Relaxed structures from a DFT study of HBr adsorbed on GaN(0001), with NH2 on three in four of the top Ga atoms and NH3 on the rest

They can include metastable forms and reference structures, such as a clean host or a free molecule. Learned potentials proposed many of the starting structures, and made any amorphous part.

A slab (BrGa48H37N60), relaxed in r2SCAN+rVV10 with the first 57 atoms held:
146
Lattice="11.0056 0 0 -5.5028 9.5311 0 0 0 29" pbc="T T F"
H 1.828 0.011 5
H -0.904 1.588 5
H 1.828 3.165 5
H 7.331 3.188 5
H 4.598 4.766 5
H 7.33 6.342 5
H 1.827 6.365 5
H -0.904 7.942 5
H 1.828 9.52 5
N 7.339 0.003 6.02
N 4.586 1.588 5.954
N 10.085 1.588 6.02
N 1.836 3.18 6.02
N 7.339 3.174 6.02
N -0.917 4.766 5.954
N 4.582 4.766 6.02
N -3.667 6.357 6.02
N 1.836 6.351 6.02
N -0.921 7.942 6.02
N 4.586 7.943 5.954
N -3.667 9.528 6.02
Ga 3.708 0.068 6.603
Ga 0.917 1.588 6.64
Ga 6.341 1.589 6.604
Ga 3.708 3.109 6.603
Ga -1.795 3.245 6.604
Ga 0.839 4.766 6.603
Ga 6.42 4.766 6.64
Ga -1.795 6.286 6.603
Ga 3.708 6.422 6.603
Ga 0.917 7.943 6.64
Ga 6.342 7.943 6.603
Ga 3.708 9.463 6.604
N 3.668 0 8.56
N 9.171 0 8.56
N 0.917 1.589 8.56
N 6.42 1.589 8.56
N -1.834 3.177 8.56
N 3.668 3.177 8.56
N 0.917 4.766 8.56
N 6.42 4.766 8.56
N -1.834 6.354 8.56
N 3.668 6.354 8.56
N -4.586 7.943 8.56
N 0.917 7.943 8.56
Ga 1.834 0 9.198
Ga 7.337 0 9.198
Ga -0.917 1.589 9.198
Ga 4.586 1.589 9.198
Ga 1.834 3.177 9.198
Ga 7.337 3.177 9.198
Ga -0.917 4.766 9.198
Ga 4.586 4.766 9.198
Ga -3.668 6.354 9.198
Ga 1.834 6.354 9.198
Ga -0.917 7.943 9.198
Ga 4.586 7.943 9.198
N -0.914 1.585 11.143
N 4.588 1.585 11.146
N 1.833 3.172 11.133
N 7.333 3.182 11.137
N -0.919 4.771 11.141
N 4.592 4.764 11.136
N 1.831 6.362 11.137
N 7.332 6.355 11.143
N -0.913 7.944 11.143
N 4.586 7.943 11.148
N -3.667 9.53 11.142
N 1.833 9.528 11.143
Ga 0.925 1.585 11.792
Ga 6.426 1.589 11.79
Ga 3.669 3.179 11.777
Ga 9.167 3.179 11.767
Ga 0.924 4.766 11.77
Ga 6.42 4.767 11.805
Ga 3.667 6.346 11.782
Ga -1.841 6.363 11.786
Ga -4.584 7.945 11.799
Ga 0.917 7.946 11.81
Ga -1.835 9.526 11.796
Ga 3.663 9.528 11.787
N 9.166 0.002 13.748
N 0.923 1.585 13.731
N 6.433 1.593 13.733
N -1.836 3.179 13.709
N 3.664 3.178 13.711
N 0.924 4.761 13.705
N 6.422 4.768 13.744
N 3.663 6.341 13.716
N -1.845 6.36 13.733
N -4.589 7.95 13.748
N -1.835 9.525 13.745
N 0.918 7.949 13.751
Ga -0.91 1.59 14.3
Ga 4.587 1.595 14.303
Ga -0.909 4.771 14.272
Ga 4.576 7.932 14.326
Ga 1.836 0.006 14.426
Ga 7.327 0.002 14.431
Ga 1.839 3.18 14.385
Ga 7.335 3.187 14.397
Ga 4.584 4.756 14.397
Ga 1.832 6.349 14.384
Ga 7.326 6.358 14.41
Ga -0.913 7.936 14.409
N 7.198 0.051 16.336
N 1.97 0.179 16.308
N 4.631 1.682 16.285
N -0.909 1.829 16.266
N 1.679 3.152 16.29
N 7.527 3.216 16.307
N 4.625 4.579 16.298
N -0.845 4.815 16.27
N 1.887 6.406 16.288
N 7.14 6.391 16.305
N -0.865 7.738 16.308
N 4.457 7.709 16.277
H -0.081 2.394 16.503
H 9.263 2.384 16.513
H 4.696 2.695 16.538
H -0.786 5.808 16.549
H 5.188 7.04 16.537
H 3.531 7.267 16.473
H 5.45 1.15 16.617
H 1.833 2.174 16.565
H 0.005 4.319 16.578
H 5.433 5.115 16.619
H 1.013 6.82 16.612
H 3.762 1.291 16.659
H 7.24 2.328 16.709
H 6.88 3.878 16.721
H -1.681 4.366 16.66
H 3.841 5.04 16.748
H 1.894 5.486 16.713
H -3.809 7.321 16.709
H -1.777 7.587 16.72
H 1.726 8.637 16.711
H -2.825 9.104 16.704
H 7.979 0.494 16.812
H 2.426 3.648 16.763
H -0.409 8.486 16.82
H 1.163 0.106 16.932
H -3.29 5.783 16.872
H 10.143 1.051 16.968
H 4.571 8.484 16.963
Br 10.472 0.021 18.831

A slab (BrGa48H37N60), relaxed in r2SCAN+rVV10 with the first 57 atoms held:
146
Lattice="11.0056 0 0 -5.5028 9.5311 0 0 0 29" pbc="T T F"
H 1.828 0.011 5
H -0.904 1.588 5
H 1.828 3.165 5
H 7.331 3.188 5
H 4.598 4.766 5
H 7.33 6.342 5
H 1.827 6.365 5
H -0.904 7.942 5
H 1.828 9.52 5
N 7.339 0.003 6.02
N 4.586 1.588 5.954
N 10.085 1.588 6.02
N 1.836 3.18 6.02
N 7.339 3.174 6.02
N -0.917 4.766 5.954
N 4.582 4.766 6.02
N -3.667 6.357 6.02
N 1.836 6.351 6.02
N -0.921 7.942 6.02
N 4.586 7.943 5.954
N -3.667 9.528 6.02
Ga 3.708 0.068 6.603
Ga 0.917 1.588 6.64
Ga 6.341 1.589 6.604
Ga 3.708 3.109 6.603
Ga -1.795 3.245 6.604
Ga 0.839 4.766 6.603
Ga 6.42 4.766 6.64
Ga -1.795 6.286 6.603
Ga 3.708 6.422 6.603
Ga 0.917 7.943 6.64
Ga 6.342 7.943 6.603
Ga 3.708 9.463 6.604
N 3.668 0 8.56
N 9.171 0 8.56
N 0.917 1.589 8.56
N 6.42 1.589 8.56
N -1.834 3.177 8.56
N 3.668 3.177 8.56
N 0.917 4.766 8.56
N 6.42 4.766 8.56
N -1.834 6.354 8.56
N 3.668 6.354 8.56
N -4.586 7.943 8.56
N 0.917 7.943 8.56
Ga 1.834 0 9.198
Ga 7.337 0 9.198
Ga -0.917 1.589 9.198
Ga 4.586 1.589 9.198
Ga 1.834 3.177 9.198
Ga 7.337 3.177 9.198
Ga -0.917 4.766 9.198
Ga 4.586 4.766 9.198
Ga -3.668 6.354 9.198
Ga 1.834 6.354 9.198
Ga -0.917 7.943 9.198
Ga 4.586 7.943 9.198
N 1.833 0.002 11.142
N -0.916 1.589 11.135
N 4.589 1.585 11.142
N 1.831 3.175 11.143
N 7.337 3.185 11.137
N -0.921 4.768 11.148
N 4.591 4.77 11.136
N 1.827 6.358 11.14
N 7.334 6.355 11.143
N -0.915 7.941 11.144
N 4.584 7.944 11.145
N 1.831 9.524 11.138
Ga 9.166 0.006 11.785
Ga 0.911 1.584 11.79
Ga 6.431 1.59 11.776
Ga 3.676 3.181 11.767
Ga 9.17 3.172 11.788
Ga 0.915 4.771 11.782
Ga 6.422 4.769 11.803
Ga -1.841 6.359 11.798
Ga 3.661 6.352 11.783
Ga -4.586 7.944 11.79
Ga 0.915 7.943 11.812
Ga -1.834 9.526 11.787
N 9.166 0.015 13.723
N 0.914 1.586 13.732
N 6.436 1.593 13.712
N 3.68 3.181 13.708
N 9.17 3.166 13.726
N 0.917 4.763 13.737
N 6.419 4.772 13.74
N -1.847 6.356 13.746
N 3.653 6.351 13.721
N -4.592 7.953 13.741
N -1.832 9.53 13.736
N 0.913 7.94 13.752
Ga 4.604 1.59 14.286
Ga 1.84 3.177 14.299
Ga -0.921 4.754 14.325
Ga 4.566 7.947 14.3
Ga 1.837 0.006 14.389
Ga 7.335 -0.001 14.395
Ga -0.912 1.591 14.415
Ga 7.337 3.186 14.392
Ga 4.587 4.777 14.39
Ga 1.831 6.355 14.428
Ga 7.318 6.359 14.413
Ga -0.917 7.934 14.411
N 2.107 3.033 16.244
N 7.208 0.079 16.304
N 1.971 0.197 16.288
N 10.11 1.456 16.317
N 4.782 1.619 16.28
N 7.431 3.325 16.292
N 4.581 4.679 16.301
N -1.071 4.791 16.285
N 1.873 6.455 16.326
N 7.075 6.457 16.302
N -0.878 7.804 16.306
N 4.443 7.958 16.286
H 2.146 2.003 16.422
H 5.668 1.099 16.5
H 3.019 3.429 16.487
H -1.994 4.357 16.502
H 3.545 7.504 16.549
H 4.851 2.599 16.591
H 5.388 5.227 16.606
H -1.048 5.774 16.573
H 0.966 6.827 16.615
H 4.466 8.941 16.604
H 8.051 0.494 16.694
H 9.41 2.054 16.747
H 6.605 3.777 16.668
H 3.802 5.196 16.7
H -3.706 7.371 16.676
H 5.223 7.418 16.669
H 1.704 8.668 16.687
H -2.822 9.13 16.693
H 1.126 0.096 16.838
H 3.997 1.178 16.751
H -0.046 1.776 16.773
H 7.458 2.427 16.763
H 1.916 5.579 16.843
H -1.749 7.597 16.775
H -0.39 8.516 16.834
H -0.398 4.327 16.929
H 7.544 5.766 16.876
H 1.455 3.399 16.983
Br 0.566 3.822 18.853

A slab (BrGa48H37N60), relaxed in r2SCAN+rVV10 with the first 57 atoms held:
146
Lattice="11.0056 0 0 -5.5028 9.5311 0 0 0 29" pbc="T T F"
H 1.828 0.011 5
H -0.904 1.588 5
H 1.828 3.165 5
H 7.331 3.188 5
H 4.598 4.766 5
H 7.33 6.342 5
H 1.827 6.365 5
H -0.904 7.942 5
H 1.828 9.52 5
N 7.339 0.003 6.02
N 4.586 1.588 5.954
N 10.085 1.588 6.02
N 1.836 3.18 6.02
N 7.339 3.174 6.02
N -0.917 4.766 5.954
N 4.582 4.766 6.02
N -3.667 6.357 6.02
N 1.836 6.351 6.02
N -0.921 7.942 6.02
N 4.586 7.943 5.954
N -3.667 9.528 6.02
Ga 3.708 0.068 6.603
Ga 0.917 1.588 6.64
Ga 6.341 1.589 6.604
Ga 3.708 3.109 6.603
Ga -1.795 3.245 6.604
Ga 0.839 4.766 6.603
Ga 6.42 4.766 6.64
Ga -1.795 6.286 6.603
Ga 3.708 6.422 6.603
Ga 0.917 7.943 6.64
Ga 6.342 7.943 6.603
Ga 3.708 9.463 6.604
N 3.668 0 8.56
N 9.171 0 8.56
N 0.917 1.589 8.56
N 6.42 1.589 8.56
N -1.834 3.177 8.56
N 3.668 3.177 8.56
N 0.917 4.766 8.56
N 6.42 4.766 8.56
N -1.834 6.354 8.56
N 3.668 6.354 8.56
N -4.586 7.943 8.56
N 0.917 7.943 8.56
Ga 1.834 0 9.198
Ga 7.337 0 9.198
Ga -0.917 1.589 9.198
Ga 4.586 1.589 9.198
Ga 1.834 3.177 9.198
Ga 7.337 3.177 9.198
Ga -0.917 4.766 9.198
Ga 4.586 4.766 9.198
Ga -3.668 6.354 9.198
Ga 1.834 6.354 9.198
Ga -0.917 7.943 9.198
Ga 4.586 7.943 9.198
N 1.831 0.003 11.143
N -0.914 1.589 11.142
N 4.582 1.584 11.141
N 1.829 3.171 11.137
N 7.338 3.181 11.143
N -0.918 4.766 11.148
N 4.591 4.767 11.133
N -3.668 6.356 11.142
N 1.832 6.36 11.136
N -0.915 7.937 11.142
N 4.588 7.947 11.146
N 1.833 9.524 11.137
Ga 9.168 0.005 11.79
Ga 0.915 1.587 11.809
Ga 6.421 1.583 11.766
Ga -1.828 3.174 11.786
Ga 3.664 3.182 11.77
Ga 0.925 4.768 11.782
Ga 6.419 4.774 11.791
Ga -1.837 6.354 11.799
Ga 3.667 6.353 11.777
Ga -4.581 7.944 11.795
Ga 0.916 7.941 11.805
Ga -1.838 9.52 11.785
N 9.161 0.008 13.733
N 6.42 1.585 13.709
N 3.668 3.184 13.705
N 9.173 3.17 13.747
N 0.931 4.767 13.716
N 6.421 4.771 13.731
N -1.839 6.347 13.748
N 3.67 6.349 13.711
N -4.58 7.945 13.744
N 0.914 7.943 13.744
N -1.834 9.518 13.731
N 0.911 1.585 13.75
Ga 4.577 1.591 14.271
Ga 7.333 3.181 14.299
Ga -0.903 4.761 14.327
Ga 4.58 7.94 14.303
Ga 1.838 0.006 14.407
Ga 10.092 1.578 14.43
Ga 1.839 3.177 14.384
Ga 4.581 4.767 14.385
Ga 1.844 6.356 14.398
Ga 7.331 6.353 14.425
Ga -0.916 7.93 14.411
Ga 1.826 9.523 14.396
N 1.987 0.144 16.306
N 7.207 0.144 16.306
N 10.116 1.439 16.334
N 4.508 1.62 16.269
N 7.121 3.059 16.264
N 1.76 3.187 16.288
N 4.688 4.637 16.289
N -0.654 4.764 16.278
N 7.115 6.382 16.307
N 1.978 6.483 16.298
N -0.85 7.749 16.305
N 4.486 7.932 16.285
H 3.618 1.175 16.547
H 7.055 2.059 16.509
H 6.214 3.493 16.497
H 0.191 4.181 16.474
H -0.437 5.73 16.544
H 3.577 7.481 16.538
H 1.847 2.223 16.608
H 4.512 2.604 16.579
H 5.452 5.264 16.566
H 1.109 6.912 16.622
H 4.538 8.906 16.619
H 8.12 0.338 16.71
H 5.315 1.121 16.656
H -0.086 1.937 16.707
H 2.544 3.661 16.721
H -3.717 7.295 16.708
H -1.681 7.326 16.706
H 5.26 7.374 16.655
H 1.451 8.785 16.721
H -2.929 8.958 16.715
H 1.112 0.163 16.819
H 9.343 1.895 16.811
H 3.882 5.026 16.767
H 1.977 5.576 16.753
H 7.574 5.713 16.93
H -0.617 8.551 16.875
H 7.767 3.487 16.971
H -1.383 4.474 16.961
Br 8.487 4.287 18.83

A slab (BrGa48H37N60), relaxed in r2SCAN+rVV10 with the first 57 atoms held:
146
Lattice="11.0056 0 0 -5.5028 9.5311 0 0 0 29" pbc="T T F"
H 1.828 0.011 5
H -0.904 1.588 5
H 1.828 3.165 5
H 7.331 3.188 5
H 4.598 4.766 5
H 7.33 6.342 5
H 1.827 6.365 5
H -0.904 7.942 5
H 1.828 9.52 5
N 7.339 0.003 6.02
N 4.586 1.588 5.954
N 10.085 1.588 6.02
N 1.836 3.18 6.02
N 7.339 3.174 6.02
N -0.917 4.766 5.954
N 4.582 4.766 6.02
N -3.667 6.357 6.02
N 1.836 6.351 6.02
N -0.921 7.942 6.02
N 4.586 7.943 5.954
N -3.667 9.528 6.02
Ga 3.708 0.068 6.603
Ga 0.917 1.588 6.64
Ga 6.341 1.589 6.604
Ga 3.708 3.109 6.603
Ga -1.795 3.245 6.604
Ga 0.839 4.766 6.603
Ga 6.42 4.766 6.64
Ga -1.795 6.286 6.603
Ga 3.708 6.422 6.603
Ga 0.917 7.943 6.64
Ga 6.342 7.943 6.603
Ga 3.708 9.463 6.604
N 3.668 0 8.56
N 9.171 0 8.56
N 0.917 1.589 8.56
N 6.42 1.589 8.56
N -1.834 3.177 8.56
N 3.668 3.177 8.56
N 0.917 4.766 8.56
N 6.42 4.766 8.56
N -1.834 6.354 8.56
N 3.668 6.354 8.56
N -4.586 7.943 8.56
N 0.917 7.943 8.56
Ga 1.834 0 9.198
Ga 7.337 0 9.198
Ga -0.917 1.589 9.198
Ga 4.586 1.589 9.198
Ga 1.834 3.177 9.198
Ga 7.337 3.177 9.198
Ga -0.917 4.766 9.198
Ga 4.586 4.766 9.198
Ga -3.668 6.354 9.198
Ga 1.834 6.354 9.198
Ga -0.917 7.943 9.198
Ga 4.586 7.943 9.198
N 1.837 0.006 11.143
N 7.332 0 11.143
N -0.911 1.591 11.137
N 4.585 1.59 11.148
N 1.829 3.174 11.136
N 7.335 3.181 11.142
N -0.922 4.767 11.146
N 4.593 4.765 11.137
N 1.83 6.359 11.133
N 7.335 6.351 11.143
N -0.92 7.944 11.142
N 4.591 7.943 11.141
Ga 3.669 -0.001 11.799
Ga 9.175 0.004 11.767
Ga 0.918 1.589 11.805
Ga 6.419 1.597 11.786
Ga 3.662 3.184 11.783
Ga 9.168 3.173 11.79
Ga 0.918 4.766 11.777
Ga 6.422 4.766 11.809
Ga 3.665 6.349 11.77
Ga -1.839 6.358 11.795
Ga -4.575 7.946 11.785
Ga 0.909 7.939 11.792
N 3.676 0.001 13.749
N 9.172 0.003 13.709
N 0.917 1.587 13.744
N 6.423 1.596 13.748
N 3.658 3.191 13.717
N 9.167 3.166 13.734
N 0.919 4.772 13.712
N -1.841 6.359 13.744
N 3.66 6.352 13.705
N 0.91 7.943 13.732
N -4.576 7.952 13.732
N 6.424 4.763 13.751
Ga 4.58 1.605 14.328
Ga -0.914 4.764 14.304
Ga 4.586 7.936 14.272
Ga 1.83 9.528 14.299
Ga 1.843 0.01 14.412
Ga -0.908 1.588 14.396
Ga 1.825 3.186 14.399
Ga 7.343 3.188 14.431
Ga 4.582 4.772 14.385
Ga 1.834 6.351 14.386
Ga 7.328 6.356 14.408
Ga -0.915 7.939 14.425
N 1.966 0.156 16.307
N 10.024 1.407 16.306
N 4.449 1.822 16.279
N 1.647 3.24 16.299
N 7.45 3.279 16.335
N -0.862 4.686 16.286
N 4.611 4.7 16.289
N 7.133 6.417 16.306
N 1.892 6.511 16.29
N -0.832 7.738 16.307
N 4.592 7.864 16.27
N 2.037 9.409 16.265
H 8.438 0.323 16.51
H 3.504 1.527 16.542
H 4.531 2.846 16.473
H -0.016 4.125 16.539
H 2.115 8.408 16.499
H 1.707 2.274 16.623
H -1.732 4.243 16.618
H 5.403 5.257 16.608
H 0.966 6.861 16.566
H 5.422 7.317 16.551
H 3.737 7.375 16.578
H -0.083 1.621 16.722
H 9.406 2.107 16.71
H 6.614 3.722 16.707
H 3.809 5.144 16.719
H -0.766 5.635 16.657
H -3.543 7.283 16.714
H -1.71 7.431 16.707
H 4.618 8.813 16.656
H -2.753 9.181 16.707
H 7.445 2.381 16.812
H 2.435 3.691 16.753
H 1.957 5.62 16.769
H 7.555 5.649 16.818
H -0.486 8.47 16.931
H -4.347 9.483 16.877
H 6.844 0.224 16.968
H 5.064 1.336 16.963
Br 5.787 0.442 18.83

A slab (BrGa48H37N60), relaxed in r2SCAN+rVV10 with the first 57 atoms held:
146
Lattice="11.0056 0 0 -5.5028 9.5311 0 0 0 29" pbc="T T F"
H 1.828 0.011 5
H -0.904 1.588 5
H 1.828 3.165 5
H 7.331 3.188 5
H 4.598 4.766 5
H 7.33 6.342 5
H 1.827 6.365 5
H -0.904 7.942 5
H 1.828 9.52 5
N 7.339 0.003 6.02
N 4.586 1.588 5.954
N 10.085 1.588 6.02
N 1.836 3.18 6.02
N 7.339 3.174 6.02
N -0.917 4.766 5.954
N 4.582 4.766 6.02
N -3.667 6.357 6.02
N 1.836 6.351 6.02
N -0.921 7.942 6.02
N 4.586 7.943 5.954
N -3.667 9.528 6.02
Ga 3.708 0.068 6.603
Ga 0.917 1.588 6.64
Ga 6.341 1.589 6.604
Ga 3.708 3.109 6.603
Ga -1.795 3.245 6.604
Ga 0.839 4.766 6.603
Ga 6.42 4.766 6.64
Ga -1.795 6.286 6.603
Ga 3.708 6.422 6.603
Ga 0.917 7.943 6.64
Ga 6.342 7.943 6.603
Ga 3.708 9.463 6.604
N 3.668 0 8.56
N 9.171 0 8.56
N 0.917 1.589 8.56
N 6.42 1.589 8.56
N -1.834 3.177 8.56
N 3.668 3.177 8.56
N 0.917 4.766 8.56
N 6.42 4.766 8.56
N -1.834 6.354 8.56
N 3.668 6.354 8.56
N -4.586 7.943 8.56
N 0.917 7.943 8.56
Ga 1.834 0 9.198
Ga 7.337 0 9.198
Ga -0.917 1.589 9.198
Ga 4.586 1.589 9.198
Ga 1.834 3.177 9.198
Ga 7.337 3.177 9.198
Ga -0.917 4.766 9.198
Ga 4.586 4.766 9.198
Ga -3.668 6.354 9.198
Ga 1.834 6.354 9.198
Ga -0.917 7.943 9.198
Ga 4.586 7.943 9.198
N 1.833 0.003 11.143
N -0.916 1.588 11.142
N 4.589 1.59 11.148
N 1.833 3.175 11.135
N 7.339 3.179 11.143
N -0.916 4.766 11.145
N 4.592 4.762 11.137
N 7.337 6.347 11.136
N 1.829 6.36 11.138
N -0.911 7.946 11.14
N 4.58 7.942 11.142
N 1.83 9.53 11.144
Ga 3.673 -0.001 11.781
Ga 9.166 0.002 11.787
Ga 0.915 1.596 11.79
Ga 6.426 1.592 11.798
Ga -1.834 3.177 11.79
Ga 3.664 3.181 11.788
Ga 0.924 4.767 11.785
Ga 6.421 4.762 11.803
Ga 3.663 6.344 11.776
Ga -1.833 6.362 11.783
Ga 0.917 7.944 11.812
Ga 6.418 7.934 11.767
N 3.665 0.001 13.737
N 0.915 1.591 13.732
N 6.425 1.598 13.746
N -1.823 3.177 13.741
N 3.658 3.183 13.727
N 0.93 4.763 13.723
N 6.424 4.763 13.74
N 3.662 6.338 13.712
N -1.831 6.369 13.721
N 6.416 7.93 13.708
N 3.665 9.529 13.736
N 0.915 7.947 13.752
Ga 4.576 1.597 14.325
Ga -0.905 4.781 14.3
Ga 4.576 7.926 14.285
Ga -3.673 9.526 14.299
Ga 7.328 0.004 14.411
Ga 10.091 1.582 14.389
Ga 1.831 3.171 14.415
Ga 7.349 3.191 14.413
Ga 4.592 4.761 14.391
Ga -3.661 6.346 14.389
Ga 1.833 6.356 14.395
Ga -0.917 7.945 14.428
N -3.932 9.366 16.243
N 7.195 0.031 16.307
N 10.187 1.368 16.288
N 4.681 1.708 16.285
N 1.704 3.224 16.317
N 7.554 3.351 16.303
N 4.667 4.609 16.292
N -0.838 4.88 16.286
N 1.963 6.423 16.304
N 7.263 6.402 16.3
N 4.511 7.756 16.28
N -0.853 7.858 16.327
H 0.658 0.314 16.421
H 4.768 2.724 16.502
H 3.619 7.248 16.5
H -4.043 8.378 16.488
H 5.52 1.196 16.576
H 0 4.368 16.605
H 7.332 5.429 16.606
H -0.784 5.883 16.55
H 5.326 7.207 16.591
H -0.076 8.456 16.615
H 9.313 1.05 16.69
H 8.229 2.695 16.677
H 2.57 3.532 16.749
H -1.698 4.472 16.665
H 5.47 5.101 16.668
H 1.901 5.485 16.692
H -2.904 6.816 16.698
H 1.147 6.894 16.687
H 7.45 0.886 16.781
H -0.486 2.149 16.841
H 1.556 2.328 16.771
H 3.875 5.03 16.764
H -1.632 8.261 16.843
H 4.521 8.657 16.751
H 2.062 8.78 16.831
H 3.94 1.359 16.928
H 6.72 3.293 16.874
H 2.212 0.219 16.983
Br 3.013 0.791 18.853

A slab (BrGa48H37N60), relaxed in r2SCAN+rVV10 with the first 57 atoms held:
146
Lattice="11.0056 0 0 -5.5028 9.5311 0 0 0 29" pbc="T T F"
H 1.828 0.011 5
H -0.904 1.588 5
H 1.828 3.165 5
H 7.331 3.188 5
H 4.598 4.766 5
H 7.33 6.342 5
H 1.827 6.365 5
H -0.904 7.942 5
H 1.828 9.52 5
N 7.339 0.003 6.02
N 4.586 1.588 5.954
N 10.085 1.588 6.02
N 1.836 3.18 6.02
N 7.339 3.174 6.02
N -0.917 4.766 5.954
N 4.582 4.766 6.02
N -3.667 6.357 6.02
N 1.836 6.351 6.02
N -0.921 7.942 6.02
N 4.586 7.943 5.954
N -3.667 9.528 6.02
Ga 3.708 0.068 6.603
Ga 0.917 1.588 6.64
Ga 6.341 1.589 6.604
Ga 3.708 3.109 6.603
Ga -1.795 3.245 6.604
Ga 0.839 4.766 6.603
Ga 6.42 4.766 6.64
Ga -1.795 6.286 6.603
Ga 3.708 6.422 6.603
Ga 0.917 7.943 6.64
Ga 6.342 7.943 6.603
Ga 3.708 9.463 6.604
N 3.668 0 8.56
N 9.171 0 8.56
N 0.917 1.589 8.56
N 6.42 1.589 8.56
N -1.834 3.177 8.56
N 3.668 3.177 8.56
N 0.917 4.766 8.56
N 6.42 4.766 8.56
N -1.834 6.354 8.56
N 3.668 6.354 8.56
N -4.586 7.943 8.56
N 0.917 7.943 8.56
Ga 1.834 0 9.198
Ga 7.337 0 9.198
Ga -0.917 1.589 9.198
Ga 4.586 1.589 9.198
Ga 1.834 3.177 9.198
Ga 7.337 3.177 9.198
Ga -0.917 4.766 9.198
Ga 4.586 4.766 9.198
Ga -3.668 6.354 9.198
Ga 1.834 6.354 9.198
Ga -0.917 7.943 9.198
Ga 4.586 7.943 9.198
N 1.831 0 11.138
N -0.915 1.59 11.146
N 4.587 1.586 11.145
N 1.835 3.173 11.138
N 7.33 3.179 11.139
N -0.916 4.771 11.141
N 4.589 4.766 11.138
N 1.832 6.359 11.141
N 7.334 6.351 11.139
N -0.91 7.948 11.139
N 4.585 7.942 11.147
N 1.837 9.526 11.143
Ga 0.924 1.587 11.792
Ga 6.425 1.583 11.788
Ga 3.671 3.18 11.781
Ga 9.164 3.185 11.77
Ga 0.924 4.766 11.78
Ga 6.417 4.766 11.803
Ga 3.666 6.349 11.79
Ga -1.837 6.366 11.777
Ga -4.583 7.941 11.79
Ga 0.919 7.944 11.81
Ga -1.84 9.528 11.788
Ga 3.668 9.529 11.789
N 0.92 1.589 13.735
N 6.428 1.577 13.732
N 3.67 3.178 13.722
N 9.16 3.193 13.716
N 0.923 4.759 13.724
N 6.418 4.763 13.741
N 3.663 6.346 13.729
N -1.834 6.373 13.714
N -4.582 7.937 13.731
N -1.854 9.53 13.731
N 9.18 0.005 13.751
N 0.922 7.948 13.752
Ga -0.915 1.603 14.304
Ga 4.584 1.582 14.303
Ga -0.917 4.787 14.285
Ga 4.591 7.933 14.337
Ga 1.843 3.175 14.387
Ga 7.322 3.178 14.393
Ga 4.587 4.758 14.405
Ga -3.666 6.348 14.392
Ga 1.831 6.355 14.397
Ga -0.915 7.954 14.398
Ga -3.686 9.53 14.416
Ga 1.837 9.529 14.433
N 1.872 0.038 16.323
N 4.586 1.567 16.294
N -0.922 1.935 16.253
N 1.711 3.128 16.298
N 7.425 3.182 16.307
N 4.622 4.589 16.311
N -0.918 4.934 16.287
N 7.242 6.314 16.298
N 1.898 6.37 16.304
N 4.583 7.726 16.294
N -0.899 7.858 16.308
N 1.751 9.519 16.335
H -0.079 2.49 16.474
H 9.267 2.517 16.477
H -0.911 5.955 16.512
H 3.733 7.188 16.535
H 5.426 7.181 16.538
H 3.738 1.086 16.623
H 5.425 1.064 16.62
H 1.885 2.177 16.621
H 4.6 2.551 16.612
H 7.374 5.366 16.636
H 7.35 2.237 16.675
H 6.592 3.622 16.69
H -1.759 4.5 16.676
H -0.086 4.486 16.678
H 3.81 5.028 16.735
H 5.385 5.152 16.679
H 1.869 5.434 16.692
H 1.07 6.809 16.698
H -1.705 8.334 16.703
H -0.116 8.408 16.66
H -3.658 8.629 16.706
H 1.884 8.568 16.673
H 1.069 0.451 16.794
H 7.994 0.47 16.841
H 2.448 3.651 16.758
H -3.017 6.829 16.751
H 10.072 1.182 16.994
H 4.583 8.535 16.951
Br 10.062 0.17 18.822
